Relaxed point defects in Hf4TaN4 (I4/m)

Each is one defect in a periodic cell, named by the atoms that it adds and removes. Nearby atoms may have rearranged, and its site needn't be the most stable one. Unless it was free, the lattice is the bulk crystal's, which may come from another functional.

One N vacancy (Hf32N31Ta8), relaxed in r2SCAN:
71
Lattice="-7.0222 7.0222 0 7.0222 0 9.1239 14.0445 14.0445 18.2479" pbc="T T T"
N -1.398 4.2 2.288
Hf -4.924 7.713 2.282
Hf 1.409 2.808 4.566
N 0.686 4.898 4.564
N -2.114 6.335 4.564
Hf -2.818 8.43 4.566
N 4.197 1.399 6.843
Ta 3.511 3.508 6.849
Hf 0.69 4.933 6.846
N 2.83 5.62 6.843
Hf 2.098 7.713 6.842
N -1.398 11.223 6.836
Hf -0.685 9.141 6.854
N 6.331 2.082 9.124
Hf 5.651 4.217 9.124
Hf 2.828 5.599 9.124
N 4.918 6.329 9.124
Ta 0.01 7.031 9.124
N 2.113 7.69 9.124
Hf 4.216 8.423 9.124
Hf 1.44 9.796 9.124
N 8.43 2.798 11.428
Hf 7.747 4.903 11.427
Hf 4.946 6.318 11.394
N 4.197 8.423 11.417
Hf 6.322 9.122 11.414
Ta 3.486 10.543 11.376
N 5.614 11.223 11.405
N 2.831 12.657 11.42
Hf 2.074 14.729 11.39
Hf 9.838 5.606 13.686
Ta 7.023 7.016 13.678
N 9.14 7.707 13.682
N 6.326 9.135 13.69
Hf 8.431 9.83 13.681
Hf 5.607 11.232 13.686
N 7.709 11.921 13.684
N 4.909 13.358 13.684
Ta 7.023 14.038 13.694
Hf 4.204 15.453 13.682
N 8.43 9.82 15.944
Hf 7.747 11.925 15.945
Hf 11.969 6.318 15.978
N 11.219 8.423 15.955
Ta 10.508 10.543 15.996
N 9.854 12.657 15.952
Hf 9.096 14.729 15.981
Hf 6.322 16.144 15.958
N 5.614 18.245 15.967
Ta 14.029 7.094 18.248
N 13.341 9.157 18.248
Hf 12.623 11.232 18.248
Hf 9.826 12.63 18.248
N 11.92 13.373 18.248
N 9.143 14.753 18.248
Hf 11.22 15.473 18.248
Hf 8.419 16.862 18.248
N 7.705 18.963 18.248
N 15.445 9.852 20.532
Hf 14.735 11.955 20.526
Hf 11.928 13.35 20.525
N 11.219 15.443 20.529
Hf 13.359 16.164 20.518
Ta 10.533 17.552 20.523
N 9.852 19.665 20.529
Hf 16.86 12.628 22.81
N 16.162 14.729 22.813
N 13.348 16.157 22.806
Hf 12.629 18.254 22.81
Hf 18.95 13.35 25.094
N 15.445 16.874 25.088
